Relaxed structures: amorphous Ge14As11Si10Se65

A learned potential made each cell by melting and quenching, and set its density. DFT then relaxed only the atoms.

A cell of the glass (As8Ge11Se51Si8), relaxed in r2SCAN-D3:
78
Lattice="13.6052 0 0 0 13.6052 0 0 0 13.6052" pbc="T T T"
Se 3.007 7.501 0.244
Se 0.662 0.971 0.526
Se 8.181 2.696 0.716
Ge 0.01 3.27 0.716
Se 9.546 10.215 0.996
Se 4.51 1.677 1.314
Se 6.264 5.529 1.445
Si 7.744 7.287 1.409
Ge 5.221 13.028 1.476
Ge 10.256 1.995 1.697
Se 1.983 4.174 1.678
Si 4.741 7.21 1.702
Se 6.19 8.966 1.666
Se 3.017 12.14 1.701
As 1.666 6.573 2.019
As 2.394 0.82 2.231
Se 11.842 3.66 2.249
As 8.722 12.168 2.398
Si 10.158 9.329 2.955
Se 9.275 7.184 3.12
Se 12.44 9.175 3.264
Se 6.468 12.269 3.345
Se 3.513 6.781 3.566
Se 10.005 0.826 3.769
Se 6.733 3.088 4.016
Se 9.484 10.988 4.41
Se 3.308 3.214 4.962
Ge 8.598 2.221 5.129
As 7.024 9.066 5.282
Se 13.571 3.324 5.531
Si 12.667 8.734 5.495
Se 9.823 4.153 5.69
Se 1.31 8.3 5.732
Se 6.113 6.91 6.037
As 5.435 3.048 6.1
Se 5.252 10.545 6.069
Se 11.432 7.056 6.323
Se 5.559 0.665 6.388
Si 1.881 2.985 6.744
Se 7.857 0.81 6.928
Ge 11.609 3.237 6.978
Se 12.51 10.551 6.968
Se 8.543 9.16 7.181
Se 11.053 0.968 7.386
As 4.122 8.949 7.414
Ge 13.343 6.001 7.486
Ge 0.885 9.509 7.745
Se 2.191 0.966 7.798
Si 7.208 7.516 7.982
Se 2.751 10.766 8.365
Se 2.305 4.442 8.461
Se 11.859 4.526 8.879
Ge 5.478 5.338 9.071
Se 8.04 5.832 9.157
Se 5.538 8.422 9.331
Ge 3.211 2.422 9.375
Se 5.626 2.511 9.412
Se 0.67 7.779 9.476
Ge 10.822 0.92 9.758
As 12.836 12.292 9.784
Se 10.399 12.235 10.076
Se 10.686 8.292 10.391
Se 9.223 2.424 10.631
Se 13.017 0.951 10.671
Ge 12.852 8.914 11.105
Se 4.752 5.447 11.428
Se 2.959 2.071 11.67
Se 13.513 11.088 11.745
Se 7.194 0.05 11.763
As 5.186 3.153 11.769
Se 13.068 4.145 12.148
Si 10.762 7.132 12.387
Se 10.841 4.864 12.492
Si 8.877 1.317 12.638
Se 8.508 7.274 12.845
Se 12.706 7.938 13.284
Se 6.663 12.065 13.403
Se 10.752 0.398 13.59

A cell of the glass (As10Ge11Se53Si8), relaxed in r2SCAN-D3:
82
Lattice="13.8277 0 0 0 13.8277 0 0 0 13.8277" pbc="T T T"
Se 8.855 3.466 0.22
Se 5.658 6.114 0.183
Se 5.29 12.385 0.442
Se 10.041 7.184 0.52
Se 13.518 13.299 0.693
As 4.391 0.627 1.226
Se 0.124 3.142 1.278
Se 6.44 9.255 1.292
Si 11.367 13.614 1.362
Se 2.812 7.978 1.731
Se 10.225 11.753 2.084
Ge 5.5 5.219 2.351
As 6.317 11.448 2.399
As 1.077 12.194 2.387
Se 3.609 3.854 2.469
Se 13.046 8.18 2.739
Si 4.698 8.839 2.662
Se 10.794 1.395 2.848
Se 2.78 0.009 2.958
Se 6.001 1.178 2.992
Si 12.518 2.925 3.041
Se 7.609 4.599 3.246
Se 11.215 4.847 3.171
As 1.398 8.147 3.767
Se 8.964 8.229 3.883
Se 4.492 10.696 3.885
Si 12.733 6.315 4.042
Se 5.23 6.982 4.094
As 4.22 2.311 4.246
Se 1.09 5.787 4.378
Se 13.771 12.419 4.448
Si 7.563 6.527 4.46
Se 13.816 2.734 4.84
Ge 1.331 0.426 5.418
Se 8.119 12.208 5.508
Se 5.371 3.815 5.763
Ge 9.892 7.662 6.015
Se 12.083 6.811 6.195
Se 8.163 6.093 6.594
Se 11.235 1.475 6.671
Ge 8.152 10.583 7.241
Se 4.857 12.993 7.172
Se 2.108 3.349 7.307
Se 6.275 9.153 7.299
Si 7.123 13.299 7.279
Se 7.601 1.674 7.353
Se 10.22 9.508 7.423
Se 2.657 9.923 7.648
As 4.387 2.728 7.693
Se 0.679 13.505 7.676
As 12.172 3.381 7.791
Ge 4.771 10.805 8.146
As 9.716 1.421 8.547
Ge 1.292 1.654 8.77
Se 10.08 3.751 8.981
Se 8.034 12.138 9.04
Se 0.585 6.444 9.143
Se 4.952 4.524 9.228
Se 13.349 10.106 9.545
As 1.784 10.917 9.652
Se 13.219 2.492 9.83
Se 3.085 1.155 10.323
Si 13.386 8.023 10.431
Se 4.042 7.661 10.549
Se 5.025 11.033 10.521
Se 11.128 7.51 10.615
Ge 3.961 3.264 10.984
Ge 2.066 6.463 11.018
Se 8.136 5.656 11.293
As 3.197 9.749 11.408
Se 2.332 4.461 12.226
Se 12.079 4.71 12.18
Se 5.751 2.471 12.351
Se 0.696 7.831 12.413
Se 8.823 10.306 12.462
Ge 10.601 8.7 12.63
Ge 6.985 4.4 12.929
Ge 9.896 5.28 12.92
Se 10.447 13.697 13.059
Se 12.501 2.71 13.303
Se 12.269 10.237 13.278
Si 10.372 11.497 13.623

A cell of the glass (As8Ge11Se51Si8), relaxed in r2SCAN-D3:
78
Lattice="13.6052 0 0 0 13.6052 0 0 0 13.6052" pbc="T T T"
Se 12.116 5.143 0.009
As 9.736 5.296 0.433
Se 1.652 7.291 0.475
Se 9.383 2.941 0.666
Si 1.604 0.386 1.187
Se 3.198 10.324 1.168
Se 7.04 12.412 1.299
Se 13.242 12.961 1.44
Se 7.661 8.684 1.453
Se 1.865 2.752 1.561
Se 5.761 2.435 1.772
Se 11.391 7.962 1.931
Si 2.627 8.378 2.246
As 10.825 5.672 2.592
Se 3.165 13.35 2.715
Ge 6.874 0.574 2.843
Si 3.779 1.944 2.789
Se 4.355 6.998 2.762
Ge 7.308 10.577 2.793
Si 9.416 8.41 2.953
Se 8.951 0.986 3.921
Ge 1.142 3.098 3.986
Se 0.473 5.342 4.031
Se 1.324 8.827 4.033
Se 9.382 10.489 3.954
Se 9.115 6.609 4.249
Se 5.396 10.439 4.245
Se 13.281 1.269 4.299
As 5.277 8.095 4.694
Se 5.659 0.063 4.812
Se 3.361 2.879 4.815
Se 12.929 11.481 5.267
Ge 3.013 8.406 5.699
Si 7.709 0.451 5.778
Se 10.938 3.862 5.825
As 1.662 11.911 5.855
Ge 12.987 5.028 6.146
Si 12.396 2.159 6.243
Se 8.334 12.079 6.822
Se 2.796 6.411 6.963
Se 7.781 2.298 7.063
Se 2.442 10.118 7.242
Se 0.528 3.253 7.262
Se 12.669 7.043 7.264
Si 12.556 12.389 7.312
Se 11.195 0.623 7.393
Se 1.039 13.071 7.905
Se 4.748 13.547 8.098
Se 11.553 10.587 8.268
As 1.127 7.241 8.511
Ge 6.053 1.855 8.632
Se 4.835 3.878 8.616
Se 5.762 9.805 8.825
Se 8.375 12.755 9.066
Se 9.347 7.667 9.278
As 8.77 5.348 9.392
Ge 6.133 12.091 9.382
Se 1.058 5.285 9.946
Se 11.004 4.959 10.193
Ge 11.536 10.71 10.652
Se 11.29 2.734 10.809
Ge 5.722 3.947 10.82
Se 6.837 1.827 10.865
Se 3.052 6.113 11.021
Ge 4.762 9.897 10.956
Se 2.346 9.766 11.07
Se 12.483 12.802 11.246
Se 7.287 5.625 11.314
Se 12.504 8.641 11.318
As 10.159 7.971 11.559
Se 9.455 10.296 11.688
Se 5.503 12.033 11.657
Se 3.851 4.308 12.265
Se 5.114 8.137 12.493
Se 2.09 13.566 12.633
As 0.349 11.905 12.923
Si 2.988 8.831 13.062
Ge 11.7 2.662 13.297

A cell of the glass (As8Ge11Se50Si8), relaxed in r2SCAN-D3:
77
Lattice="13.5426 0 0 0 13.5426 0 0 0 13.5426" pbc="T T T"
Se 9.338 6.118 0.122
Se 9.028 10.671 0.188
Se 4.876 11.556 0.297
Se 4.572 1.806 0.547
Ge 12.601 2.527 1.033
Ge 9.866 3.983 0.961
Se 5.803 5.728 1.339
Ge 2.433 2.01 1.582
As 5.72 8.06 1.56
Si 12.889 8.736 1.874
Se 8.113 2.903 2.104
Se 12.732 0.507 2.296
As 1.521 13.356 2.279
Se 11.777 4.329 2.372
Se 1.38 8.265 2.497
Se 11.736 10.485 2.803
Se 2.512 3.577 3.337
Se 11.567 8.216 3.711
Se 4.544 8.407 3.701
Se 8.265 8.336 3.907
As 8.514 4.359 4.011
Se 2.261 13.382 4.535
Se 5.461 1.288 4.643
Se 6.295 5.037 4.67
Ge 3.233 1.971 4.925
Ge 0.393 8.024 4.877
Si 6.357 9.027 4.965
Se 0.315 10.438 5.49
Se 6.42 11.261 5.473
As 8.85 11.424 5.67
Se 8.705 2.683 5.759
Ge 6.39 3.046 5.899
Si 8.712 7.934 6.141
Se 12.928 0.452 6.455
Se 9.97 6.094 6.452
Se 2.576 5.414 6.573
Se 6.572 7.923 6.966
Ge 3.114 3.162 7.147
Se 9.809 9.685 7.063
Se 12.337 3.942 7.345
Se 3.153 8.788 7.336
Se 9.197 13.099 7.426
Ge 1.057 9.895 7.625
Se 7.125 0.448 7.965
Se 5.318 3.13 8.04
Si 13.234 2.001 8.081
Se 13.019 8.241 8.347
As 12.544 12.535 8.353
Ge 2.716 6.768 8.52
Se 1.833 2.217 8.904
As 9.916 6.297 8.92
Se 1.251 11.805 8.982
As 11.658 4.684 9.555
Se 9.324 4.172 9.747
Se 12.293 0.881 9.849
Se 0.812 7.095 9.89
Se 4.338 5.97 10.112
Se 7.417 10.784 10.142
Ge 6.795 13.069 10.143
Se 4.513 0.084 10.464
Se 4.029 9.759 10.526
Se 11.05 11.065 10.951
Si 4.797 7.796 11.388
Si 8.93 11.586 11.633
Se 8.32 0.251 11.785
Se 6.703 3.882 11.879
Se 6.994 7.775 11.913
Se 1.588 13.259 12.537
Si 3.463 10.218 12.681
Ge 3.987 13.49 12.768
Se 1.319 10.924 12.928
Se 10.867 2.457 12.966
Si 7.178 5.667 12.967
Se 12.212 8.441 13.303
As 11.397 10.763 13.346
Se 1.083 2.993 13.441
Se 3.629 8.045 13.517

A cell of the glass (As10Ge11Se53Si8), relaxed in r2SCAN-D3:
82
Lattice="13.8277 0 0 0 13.8277 0 0 0 13.8277" pbc="T T T"
Se 9.807 8.988 0.529
Se 13.376 7.369 0.552
Se 8.59 12.306 0.664
Se 8.904 2.278 0.757
Se 3.623 11.35 0.755
Se 11.903 0.208 0.869
Si 5.18 1.894 0.901
As 11.999 11.627 1.07
Se 2.98 1.845 1.428
Se 2.894 5.32 1.375
Si 9.745 0.304 1.526
As 1.395 10.72 1.457
As 2.943 7.699 1.78
Se 0.909 12.812 2.56
Se 12.819 4.459 2.797
Si 8.08 2.343 2.911
Ge 13.228 6.817 2.861
Se 5.936 1.441 2.988
As 5.174 7.507 2.989
As 6.044 11.515 3.542
Se 1.534 7.485 3.737
Se 9.378 0.628 3.765
Se 8.252 4.388 3.765
Se 8.367 10.817 3.893
Se 11.657 7.947 4.209
Se 13.244 1.438 4.486
Se 4.999 9.481 4.464
As 13.183 9.814 4.561
Se 1.775 12.209 4.682
Si 13.264 3.717 4.926
Se 4.718 6.223 4.862
Ge 7.464 8.55 5.187
Se 11.57 11.565 5.213
Ge 6.42 4.272 5.55
Se 1.384 4.705 5.525
Se 5.894 12.616 5.652
Ge 0.966 0.289 5.874
As 8.179 11.84 6.142
Se 11.547 4.26 6.336
Se 2.984 1.343 6.439
Se 7.17 1.681 6.779
Se 0.038 9.397 6.869
Se 7.93 5.862 6.951
Ge 2.081 3.333 7.324
Se 7.843 9.776 7.267
Ge 12.686 11.389 7.288
Se 10.807 0.888 7.675
Se 3.91 4.724 7.916
Se 0.095 13.298 7.936
Se 8.857 2.235 8.184
As 12.86 5.003 8.222
Se 0.331 3.036 8.88
Si 7.19 6.262 9.033
Se 5.349 7.629 9.046
Se 11.378 11.03 9.242
Ge 10.23 13.081 9.309
Se 7.874 12.707 9.352
Se 4.322 1.707 9.849
Se 11.22 4.413 9.918
Si 4.557 3.974 9.981
Se 8.807 7.559 10.035
Se 6.794 4.396 10.315
As 8.052 1.026 10.394
Si 10.51 6.332 10.937
Se 2.816 12.553 10.904
Se 10.194 0.525 11.333
Se 3.136 5.107 11.346
Se 12.016 8.027 11.292
Ge 5.045 8.292 11.313
Se 2.738 8.849 11.56
Se 6.012 10.436 11.688
Ge 3.731 0.666 11.92
Ge 3.751 10.87 12.268
Se 2.077 1.91 13.087
Se 10.151 5.606 13.089
Se 5.836 7.149 13.223
As 10.249 11.105 13.223
Se 5.611 0.159 13.265
Ge 4.373 5.281 13.369
Si 11.315 7.551 13.423
Se 0.041 11.39 13.405
Se 6.087 3.688 13.67

A cell of the glass (As8Ge11Se51Si8), relaxed in r2SCAN-D3:
78
Lattice="13.6052 0 0 0 13.6052 0 0 0 13.6052" pbc="T T T"
Se 12.542 7.115 0.016
Se 4.884 11.798 0.048
Si 7.147 12.081 0.248
Se 7.565 6.53 0.263
Se 10.623 0.086 0.47
Si 5.208 3.198 0.478
Se 3.687 1.491 0.629
As 12.941 0.836 0.774
Se 8.303 10.258 0.955
Se 0.65 12.379 0.951
Se 1.951 2.962 1.253
Se 4.063 7.323 1.652
Se 7.249 0.143 1.795
Si 6.024 6.175 1.926
As 9.504 0.093 2.591
Se 5.631 4.02 2.573
Se 11.686 10.456 2.724
Ge 9.443 11.227 2.84
Se 12.94 0.908 3.183
Se 11.749 5.603 3.276
Ge 1.468 2.013 3.392
Se 4.943 10.584 3.355
Si 4.853 8.325 3.542
Se 6.867 7.256 3.757
As 13.226 7.415 3.908
Se 3.3 0.66 4.017
Se 1.283 11.052 4.386
Se 9.218 3.31 4.495
Se 11.765 9.134 4.697
Se 8.431 10.379 4.843
Se 1.362 3.768 4.999
Si 3.372 10.38 4.996
Se 6.982 0.538 5.414
Se 3.507 8.15 5.403
Si 2.146 12.898 5.403
As 11.79 4.916 5.592
Si 8.888 1.652 6.036
Se 13.353 6.711 6.207
Ge 8.288 12.319 6.151
As 8.246 4.681 6.302
Se 10.354 13.506 6.298
Se 0.396 0.239 6.496
Se 10.027 6.223 6.596
Se 3.782 11.91 6.651
Ge 1.097 2.454 6.963
Se 7.189 7.997 7.609
Se 8.75 2.888 7.909
Se 12.793 3.231 8.142
Se 7.19 11.841 8.174
Se 3.072 2.493 8.269
Se 10.556 9.943 8.39
Ge 8.256 9.81 8.747
Se 13.451 11.568 9.083
As 2.628 0.489 9.554
Ge 6.651 7.402 9.832
Ge 11.083 11.876 9.826
Se 4.316 7.208 10.085
Se 4.258 10.973 10.057
Se 7.593 5.261 10.193
Se 11.616 7.338 10.218
Ge 0.057 3.208 10.366
Se 4.727 0.895 10.708
Se 1.483 8.609 10.67
Se 1.267 5.192 10.858
Se 7.652 9.191 10.996
Ge 0.345 10.634 11.149
Se 0.938 1.213 11.185
As 3.709 9.079 11.506
Si 5.3 12.426 11.481
Ge 12.733 5.811 11.65
Se 11.75 3.645 11.714
Se 7.596 12.648 11.673
Ge 6.734 4.901 12.343
As 10.91 8.328 12.295
Se 11.818 10.62 12.27
Se 1.791 11.953 12.553
Se 4.386 4.799 12.655
Se 7.208 2.696 13.067
